Relaxed structures: P2/c ScTaO4(010) on P-3m1 Ge2As2Te5(0001)

3 cells of ScTaO4(010) on 5 of Ge2As2Te5(0001), with [10-1] along [1-100]; the film is strained by +2.9% and −3.4% in the plane and −0.4% along its normal. The learned potential PET-MAD placed the film on the substrate, for up to three pairs of terminations. DFT then relaxed up to 6 Å on each side of the interface, with the rest of the substrate held and the rest of the film rigid, and the same atoms of each slab alone.

The interface (20 As, 20 Ge, 96 O, 24 Sc, 24 Ta and 50 Te atoms), relaxed in r2SCAN+rVV10:
234
Lattice="0 7.1205 0 -10.2775 -3.5602 0 0 0 69.12" pbc="T T F"
Te -8.221 -2.373 7.29
Te -10.276 1.187 7.29
Te -6.165 1.187 7.29
Te -2.054 1.187 7.29
Te -4.11 4.747 7.29
As -8.221 0.002 8.854
As -4.11 0.002 8.854
As 0.001 0.002 8.854
As -6.166 3.562 8.854
As -2.055 3.562 8.854
Te -10.273 -1.186 10.68
Te -6.162 -1.185 10.68
Te -8.218 2.375 10.68
Te -4.107 2.375 10.68
Te -2.051 5.935 10.68
Ge -8.222 -2.373 12.378
Ge -6.167 1.187 12.378
Ge -2.055 1.187 12.378
Ge -4.111 4.747 12.378
Ge 0 4.747 12.378
Te -8.222 0 14.152
Te -4.111 0 14.152
Te 0 0 14.152
Te -6.167 3.56 14.152
Te -2.055 3.56 14.152
Ge -6.167 -1.187 15.925
Ge -8.222 2.373 15.925
Ge -4.111 2.373 15.925
Ge 0 2.373 15.925
Ge -2.055 5.934 15.925
Te -8.222 -2.373 17.627
Te -6.167 1.187 17.627
Te -2.055 1.187 17.627
Te -4.111 4.747 17.627
Te 0 4.747 17.627
As -8.222 0 19.493
As -4.111 0 19.493
As 0 0 19.493
As -6.167 3.56 19.493
As -2.055 3.56 19.493
Te -6.167 -1.187 21.027
Te -8.222 2.373 21.027
Te -4.111 2.373 21.027
Te 0 2.373 21.027
Te -2.055 5.934 21.027
Te -8.222 -2.373 24.162
Te -6.167 1.187 24.162
Te -2.055 1.187 24.162
Te -4.111 4.747 24.162
Te 0 4.747 24.162
As -8.222 0 25.696
As -4.111 0 25.696
As 0 0 25.696
As -6.167 3.56 25.696
As -2.055 3.56 25.696
Te -6.167 -1.187 27.562
Te -8.222 2.373 27.562
Te -4.111 2.373 27.562
Te 0 2.373 27.562
Te -2.055 5.934 27.562
Ge -8.222 -2.373 29.263
Ge -6.167 1.187 29.263
Ge -2.055 1.187 29.263
Ge -4.111 4.747 29.263
Ge 0 4.747 29.263
Te -8.222 0 31.037
Te -4.111 0 31.037
Te 0 0 31.037
Te -6.167 3.56 31.037
Te -2.055 3.56 31.037
Ge -6.167 -1.187 32.81
Ge -8.222 2.373 32.81
Ge -4.111 2.373 32.81
Ge 0 2.373 32.81
Ge -2.055 5.934 32.81
Te -8.223 -2.382 34.484
Te -10.261 1.184 34.454
Te -4.114 4.784 34.538
Te -6.173 1.174 34.556
Te -2.052 1.159 34.557
As -4.087 -0.084 36.296
As -0.109 0.103 36.305
As -8.118 0.067 36.363
As -6.157 3.548 36.546
As -2.062 3.579 36.473
Te -6.201 -1.179 37.919
Te -0.088 2.319 37.938
Te -2.037 5.931 37.868
Te -8.099 2.285 37.996
Te -4.049 2.486 37.991
O -8.808 -2.756 40.508
O -9.267 0.441 40.528
O -2.392 0.491 40.53
O -5.368 0.819 40.521
O -5.837 4.011 40.521
O -1.967 4.331 40.537
Sc -7.317 0.65 41.095
Sc -0.458 0.662 41.144
Sc -3.905 4.156 41.137
Ta -3.888 0.624 41.629
Ta -7.324 4.198 41.617
Ta -0.471 4.195 41.635
O -4.175 -1.256 42.142
O -7.034 -1.037 42.137
O -0.187 6.077 42.147
O -7.608 2.311 42.151
O -0.743 2.316 42.19
O -3.616 2.505 42.187
O -8.731 -2.827 43.288
O -9.348 0.544 43.308
O -2.483 0.535 43.306
O -5.293 0.724 43.301
O -5.918 4.097 43.292
O -1.877 4.286 43.31
Ta -5.611 -1.147 43.78
Ta -9.031 2.416 43.785
Ta -2.183 2.411 43.801
Sc -9.039 -1.146 44.476
Sc -5.605 2.413 44.474
Sc -2.182 5.972 44.48
O -7.051 -0.772 44.927
O -7.591 2.04 44.931
O -0.74 2.037 44.948
O -3.626 2.787 44.947
O -4.17 5.595 44.928
O -0.196 6.352 44.932
O -8.757 -2.546 46.162
O -9.309 0.25 46.163
O -2.457 0.25 46.163
O -5.332 1.014 46.162
O -5.883 3.81 46.163
O -1.906 4.575 46.162
Sc -7.321 0.633 46.599
Sc -0.469 0.633 46.599
Sc -3.895 4.193 46.599
Ta -3.895 0.634 47.326
Ta -7.321 4.195 47.326
Ta -0.469 4.195 47.326
O -4.22 -1.253 47.795
O -6.994 -1.039 47.795
O -7.646 2.307 47.795
O -0.795 2.307 47.795
O -3.568 2.521 47.795
O -0.142 6.081 47.795
O -8.707 -2.82 48.945
O -9.361 0.527 48.947
O -2.509 0.527 48.947
O -5.281 0.74 48.945
O -5.935 4.087 48.947
O -1.855 4.3 48.945
Ta -5.609 -1.146 49.415
Ta -9.034 2.414 49.415
Ta -2.183 2.414 49.415
Sc -9.036 -1.147 50.141
Sc -5.61 2.414 50.141
Sc -2.184 5.974 50.141
O -7.047 -0.763 50.576
O -7.595 2.026 50.576
O -0.744 2.026 50.576
O -3.621 2.798 50.576
O -4.169 5.587 50.576
O -0.195 6.358 50.576
O -8.757 -2.546 51.816
O -9.309 0.25 51.818
O -2.457 0.25 51.818
O -5.332 1.014 51.816
O -5.883 3.81 51.818
O -1.906 4.575 51.816
Sc -7.321 0.633 52.253
Sc -0.469 0.633 52.253
Sc -3.895 4.193 52.253
Ta -3.895 0.634 52.98
Ta -7.321 4.195 52.98
Ta -0.469 4.195 52.98
O -4.22 -1.253 53.449
O -6.994 -1.039 53.449
O -7.646 2.307 53.449
O -0.795 2.307 53.449
O -3.568 2.521 53.449
O -0.142 6.081 53.449
O -8.707 -2.82 54.599
O -9.361 0.527 54.601
O -2.509 0.527 54.601
O -5.281 0.74 54.599
O -5.935 4.087 54.601
O -1.855 4.3 54.599
Ta -5.609 -1.146 55.069
Ta -9.034 2.414 55.069
Ta -2.183 2.414 55.069
Sc -9.036 -1.147 55.795
Sc -5.61 2.414 55.795
Sc -2.184 5.974 55.795
O -7.047 -0.763 56.23
O -7.595 2.026 56.23
O -0.744 2.026 56.23
O -3.621 2.798 56.23
O -4.169 5.587 56.23
O -0.195 6.358 56.23
O -8.764 -2.56 57.439
O -9.304 0.262 57.443
O -2.452 0.262 57.443
O -5.338 1 57.439
O -5.878 3.823 57.443
O -1.912 4.561 57.439
Sc -7.32 0.632 57.921
Sc -0.468 0.632 57.921
Sc -3.894 4.192 57.921
Ta -3.897 0.631 58.585
Ta -7.322 4.192 58.585
Ta -0.471 4.192 58.585
O -4.177 -1.239 59.103
O -7.049 -1.056 59.102
O -7.603 2.322 59.103
O -0.751 2.321 59.103
O -3.623 2.504 59.102
O -0.197 6.064 59.102
O -8.779 -2.852 60.197
O -9.307 0.556 60.206
O -2.455 0.556 60.206
O -5.353 0.708 60.197
O -5.881 4.116 60.206
O -1.927 4.269 60.197
Ta -5.618 -1.146 60.791
Ta -9.044 2.414 60.791
Ta -2.192 2.414 60.791
Sc -9.045 -1.15 61.166
Sc -5.619 2.41 61.166
Sc -2.193 5.97 61.166
O -4.103 -1.288 61.867
O -7.132 -1.002 61.864
O -7.529 2.273 61.867
O -0.677 2.273 61.867
O -3.707 2.558 61.864
O -0.281 6.119 61.864

The strained slab of P2/c ScTaO4(010) alone (96 O, 24 Sc and 24 Ta atoms), relaxed in r2SCAN+rVV10:
144
Lattice="0 7.1205 0 -10.2775 -3.5602 0 0 0 34.56" pbc="T T F"
O -8.82 -2.779 6.611
O -9.228 0.479 6.608
O -2.376 0.479 6.608
O -5.394 0.781 6.611
O -5.802 4.039 6.607
O -1.969 4.341 6.611
Sc -7.312 0.627 7.287
Sc -0.461 0.627 7.288
Sc -3.887 4.187 7.288
Ta -3.884 0.63 7.685
Ta -7.31 4.19 7.685
Ta -0.459 4.19 7.685
O -4.153 -1.234 8.263
O -7.036 -1.07 8.267
O -7.579 2.326 8.263
O -0.727 2.326 8.264
O -3.61 2.491 8.267
O -0.184 6.051 8.267
O -8.731 -2.838 9.377
O -9.302 0.535 9.373
O -2.451 0.535 9.373
O -5.305 0.722 9.377
O -5.876 4.095 9.373
O -1.879 4.282 9.377
Ta -5.59 -1.153 9.882
Ta -9.016 2.407 9.882
Ta -2.164 2.407 9.883
Sc -9.015 -1.151 10.556
Sc -5.589 2.409 10.556
Sc -2.163 5.97 10.556
O -7.033 -0.782 11.029
O -7.572 2.037 11.027
O -0.72 2.037 11.027
O -3.607 2.779 11.029
O -4.146 5.597 11.027
O -0.181 6.339 11.029
O -8.738 -2.55 12.245
O -9.289 0.245 12.247
O -2.438 0.245 12.247
O -5.312 1.01 12.245
O -5.864 3.806 12.247
O -1.887 4.57 12.245
Sc -7.302 0.628 12.682
Sc -0.45 0.628 12.682
Sc -3.876 4.189 12.682
Ta -3.876 0.63 13.41
Ta -7.302 4.19 13.41
Ta -0.45 4.19 13.41
O -4.201 -1.257 13.879
O -6.975 -1.044 13.879
O -7.627 2.303 13.879
O -0.776 2.303 13.879
O -3.549 2.516 13.879
O -0.123 6.077 13.879
O -8.687 -2.825 15.029
O -9.342 0.522 15.031
O -2.49 0.522 15.031
O -5.261 0.736 15.029
O -5.916 4.082 15.031
O -1.836 4.296 15.029
Ta -5.589 -1.15 15.498
Ta -9.015 2.41 15.498
Ta -2.164 2.41 15.498
Sc -9.017 -1.151 16.224
Sc -5.591 2.409 16.224
Sc -2.165 5.969 16.224
O -7.028 -0.767 16.66
O -7.576 2.022 16.659
O -0.724 2.022 16.659
O -3.602 2.793 16.66
O -4.15 5.582 16.659
O -0.176 6.354 16.66
O -8.738 -2.55 17.9
O -9.289 0.245 17.901
O -2.438 0.245 17.901
O -5.312 1.01 17.9
O -5.864 3.806 17.901
O -1.887 4.57 17.9
Sc -7.302 0.628 18.337
Sc -0.45 0.628 18.337
Sc -3.876 4.189 18.337
Ta -3.876 0.63 19.064
Ta -7.302 4.19 19.064
Ta -0.45 4.19 19.064
O -4.201 -1.257 19.533
O -6.975 -1.044 19.533
O -7.627 2.303 19.533
O -0.776 2.303 19.533
O -3.549 2.516 19.533
O -0.123 6.077 19.533
O -8.687 -2.825 20.683
O -9.342 0.522 20.685
O -2.49 0.522 20.685
O -5.261 0.736 20.683
O -5.916 4.082 20.685
O -1.836 4.296 20.683
Ta -5.589 -1.15 21.152
Ta -9.015 2.41 21.152
Ta -2.164 2.41 21.152
Sc -9.017 -1.151 21.878
Sc -5.591 2.409 21.878
Sc -2.165 5.969 21.878
O -7.028 -0.767 22.314
O -7.576 2.022 22.313
O -0.724 2.022 22.313
O -3.602 2.793 22.314
O -4.15 5.582 22.313
O -0.176 6.354 22.314
O -8.745 -2.564 23.523
O -9.285 0.258 23.526
O -2.433 0.258 23.526
O -5.319 0.996 23.523
O -5.859 3.818 23.526
O -1.893 4.556 23.523
Sc -7.301 0.627 24.005
Sc -0.449 0.627 24.005
Sc -3.875 4.188 24.005
Ta -3.877 0.627 24.669
Ta -7.303 4.187 24.669
Ta -0.452 4.187 24.669
O -4.158 -1.243 25.187
O -7.03 -1.061 25.186
O -7.584 2.317 25.187
O -0.732 2.317 25.187
O -3.604 2.499 25.186
O -0.178 6.06 25.186
O -8.76 -2.856 26.281
O -9.288 0.552 26.29
O -2.436 0.552 26.29
O -5.334 0.704 26.281
O -5.862 4.112 26.29
O -1.908 4.264 26.281
Ta -5.599 -1.151 26.875
Ta -9.025 2.41 26.875
Ta -2.173 2.41 26.875
Sc -9.026 -1.155 27.25
Sc -5.6 2.405 27.25
Sc -2.174 5.966 27.25
O -7.113 -1.006 27.948
O -3.687 2.554 27.948
O -0.262 6.114 27.948
O -4.084 -1.292 27.95
O -7.51 2.268 27.95
O -0.658 2.268 27.95
